Relaxed surfaces of MgCoGa (Imma)

Miller indices refer to the conventional cell with roughly a = 4.9 Å, b = 5.1 Å, c = 6.9 Å. A slab's termination, or an adsorbate's site, needn't be the most stable one. Unless it was free, the lattice is the bulk crystal's, which may come from another functional.

A (011) slab (12 Co, 12 Ga and 12 Mg atoms, net moment 9.1 μB), relaxed in PBEsol:
36
Lattice="4.9083 0 0 0.1577 8.5905 0 0 0 26.4836" pbc="T T F"
Mg 1.342 2.164 7.306
Ga 3.566 0.709 7.667
Mg 0.282 5.613 7.972
Ga 3.801 3.408 8.897
Ga 1.593 7.86 8.912
Co 1.427 3.607 9.339
Co 2.727 5.6 9.284
Co 4.062 7.662 9.317
Co 0.191 1.302 9.372
Mg 2.681 1.305 10.533
Mg 0.344 5.6 10.781
Ga 0.179 2.794 11.209
Ga 2.742 7.054 11.22
Mg 0.313 8.499 11.747
Mg 2.689 4.199 11.775
Ga 1.538 1.976 13.2
Co 3.979 1.965 13.213
Co 0.352 4.134 13.242
Co 2.885 8.43 13.242
Co 1.632 6.304 13.27
Ga 4.074 6.293 13.283
Mg 2.922 4.07 14.709
Mg 0.548 8.361 14.737
Ga 2.87 1.214 15.264
Ga 0.524 5.474 15.275
Mg 0.359 2.668 15.703
Mg 2.93 6.964 15.951
Co 4.184 4.662 17.145
Co 0.512 6.967 17.112
Co 1.549 0.607 17.167
Co 2.885 2.668 17.199
Ga 4.019 0.409 17.571
Ga 1.81 4.861 17.586
Mg 0.421 2.656 18.512
Ga 2.045 7.559 18.817
Mg 4.269 6.104 19.178

A (011) slab (6 Co, 6 Ga and 6 Mg atoms, net moment 4.8 μB), relaxed in PBEsol with the first 8 atoms held:
18
Lattice="4.9083 0 0 2.3753 4.2953 0 0 0 25.9304" pbc="T T F"
Mg 5.068 2.989 10.661
Ga 2.61 1.539 11.215
Mg 0.151 0.089 11.768
Co 2.727 0.161 13.242
Co 1.46 2.308 13.242
Ga 3.915 2.308 13.242
Mg 0.394 0.233 14.716
Ga 5.219 3.078 15.269
Mg 3.507 2.068 7.154
Ga 5.794 3.417 7.722
Ga 1.353 0.798 8.927
Co 3.863 0.816 9.345
Co 2.583 2.986 9.345
Mg 2.731 1.61 15.743
Co 5.263 1.643 17.203
Co 3.985 3.81 17.203
Ga 6.482 3.823 17.516
Mg 2.796 1.649 18.543

A (031) slab (28 Co, 28 Ga and 28 Mg atoms, net moment 23.7 μB), relaxed in PBEsol:
84
Lattice="4.9865 0 0 0 20.9417 0 0 0 25.7799" pbc="T T F"
Ga 0 20.711 6.874
Mg 2.493 6.699 7.552
Mg 0 17.24 7.592
Ga 2.493 3.928 7.919
Ga 0 14.461 7.935
Mg 2.493 0.933 8.337
Co 1.238 8.965 8.323
Co 3.748 8.965 8.323
Co 1.308 19.443 8.32
Co 3.678 19.443 8.32
Mg 0 11.433 8.464
Ga 0 6.965 8.586
Ga 2.493 17.419 8.617
Mg 0 2.907 8.963
Mg 2.493 13.42 8.997
Ga 2.493 10.624 9.453
Ga 0 0.087 9.574
Co 1.255 5.175 9.668
Co 3.731 5.175 9.668
Co 1.241 15.671 9.707
Co 3.745 15.671 9.707
Mg 2.493 7.612 10.29
Mg 0 18.082 10.329
Ga 2.493 3.181 10.37
Ga 0 13.69 10.391
Mg 0 9.4 10.667
Mg 2.493 19.904 10.7
Ga 0 6.584 11.215
Co 1.232 1.328 11.286
Co 3.755 1.328 11.286
Co 1.256 11.804 11.267
Co 3.73 11.804 11.267
Ga 2.493 17.074 11.257
Mg 0 3.717 11.832
Mg 2.493 14.203 11.859
Ga 2.493 9.856 12.02
Ga 0 20.334 12.098
Mg 2.493 5.492 12.28
Mg 0 15.975 12.323
Ga 2.493 2.675 12.89
Co 1.249 7.907 12.874
Co 3.737 7.907 12.874
Ga 0 13.146 12.89
Co 1.249 18.384 12.906
Co 3.737 18.384 12.906
Mg 0 10.316 13.457
Mg 2.493 20.799 13.499
Ga 0 5.957 13.682
Ga 2.493 16.435 13.76
Mg 0 1.632 13.948
Mg 2.493 12.089 13.921
Co 1.232 4.022 14.494
Co 3.755 4.022 14.494
Ga 2.493 9.217 14.523
Co 1.256 14.487 14.513
Co 3.73 14.487 14.513
Ga 0 19.707 14.565
Mg 2.493 6.387 15.08
Mg 0 16.891 15.113
Ga 2.493 2.169 15.41
Ga 0 12.601 15.389
Mg 0 8.209 15.451
Mg 2.493 18.68 15.49
Co 1.255 0.175 16.112
Co 3.731 0.175 16.112
Co 1.241 10.62 16.073
Co 3.745 10.62 16.073
Ga 0 5.263 16.206
Ga 2.493 15.667 16.327
Mg 0 2.442 16.817
Mg 2.493 12.871 16.783
Ga 2.493 8.872 17.162
Ga 0 19.326 17.194
Mg 0 14.859 17.316
Mg 2.493 4.417 17.443
Co 1.308 6.848 17.46
Co 3.678 6.848 17.46
Co 1.238 17.326 17.457
Co 3.748 17.326 17.457
Ga 0 11.831 17.845
Ga 2.493 1.421 17.861
Mg 0 9.051 18.188
Mg 2.493 19.592 18.228
Ga 0 5.58 18.906

A (110) slab (12 Co, 12 Ga and 12 Mg atoms, net moment 9.8 μB), relaxed in PBEsol:
36
Lattice="6.7736 0 0 0 7.1052 0 0 0 24.9766" pbc="T T F"
Mg 2.706 2.524 7.278
Ga 0.005 1.987 7.942
Ga 3.434 5.449 7.911
Co 1.792 0.119 8.255
Co 4.986 3.495 8.298
Mg 0.61 4.673 8.605
Mg 4.26 0.826 8.946
Ga 6.718 0.017 9.744
Ga 3.249 3.615 9.839
Co 1.732 1.718 9.862
Co 5.052 5.297 9.854
Mg 6.041 2.69 10.666
Mg 2.599 6.197 10.709
Ga 3.417 1.748 11.603
Ga 0.031 5.305 11.574
Co 5.08 7.051 11.591
Co 1.707 3.493 11.651
Mg 0.768 0.846 12.471
Mg 4.155 4.403 12.506
Co 5.094 1.757 13.325
Ga 0.03 3.501 13.374
Co 1.693 5.304 13.386
Ga 3.418 7.049 13.402
Mg 2.654 2.56 14.311
Mg 5.986 6.158 14.267
Ga 6.636 1.634 15.137
Co 5.119 3.531 15.115
Co 1.665 7.057 15.122
Ga 3.331 5.232 15.233
Mg 0.873 4.423 16.031
Mg 3.997 0.576 16.371
Co 1.599 1.754 16.679
Co 5.179 5.13 16.722
Ga 3.392 3.263 17.035
Ga 0.047 6.905 17.066
Mg 6.093 2.725 17.698

A (121) slab (20 Co, 20 Ga and 20 Mg atoms, net moment 17.5 μB), relaxed in PBEsol:
60
Lattice="8.4111 0 0 -2.4987 9.4933 0 0 0 25.0251" pbc="T T F"
Co 5.147 6.731 7.556
Ga -1.08 5.979 7.94
Mg 2.08 3.294 8.033
Mg 0.756 8.07 8.047
Ga 0.112 1.329 8.071
Ga 4.117 1.397 8.127
Ga 2.921 6.174 8.079
Mg 5.14 4.082 8.37
Co -1.917 8.35 8.432
Mg 3.821 8.853 8.359
Co -0.492 3.619 8.486
Co 0.9 5.405 9.258
Co 2.101 0.615 9.358
Mg 6.318 1.984 10.127
Mg 5.041 6.711 10.155
Ga 4.265 0.002 10.306
Ga 3.002 4.75 10.313
Ga 8.359 0.03 10.374
Co 3.581 2.355 10.39
Ga 7.137 4.792 10.357
Co 2.318 7.091 10.417
Mg 0.863 2.726 10.648
Mg -0.408 7.485 10.63
Co 5.057 4.048 11.449
Co 3.795 8.788 11.461
Mg 2.103 0.626 12.276
Mg 0.86 5.389 12.264
Co 7.786 1.024 12.513
Ga 2.966 3.391 12.511
Ga 7.167 3.402 12.508
Co 6.537 5.771 12.513
Ga 5.907 8.139 12.517
Ga 1.697 8.151 12.514
Mg 5.059 1.422 12.749
Mg 3.803 6.152 12.761
Co 0.868 2.753 13.564
Co -0.394 7.493 13.577
Mg 5.071 4.056 14.395
Mg 3.8 8.816 14.377
Co 2.345 4.451 14.608
Co 1.083 9.187 14.635
Ga 2.896 2.046 14.719
Ga 7.214 2.018 14.651
Ga 5.937 6.75 14.668
Ga 1.661 6.792 14.712
Mg 0.844 0.064 14.898
Mg -0.378 4.831 14.87
Co 5.061 1.434 15.667
Co 3.763 6.137 15.767
Co 5.155 7.922 16.539
Co 6.58 3.191 16.593
Mg 0.842 2.689 16.666
Mg -0.477 7.459 16.655
Ga 3.045 0.651 16.898
Ga 1.742 5.367 16.946
Ga 7.049 0.719 16.954
Mg 3.907 3.471 16.978
Mg 2.583 8.248 16.992
Ga 5.743 5.562 17.085
Co -0.484 4.81 17.469
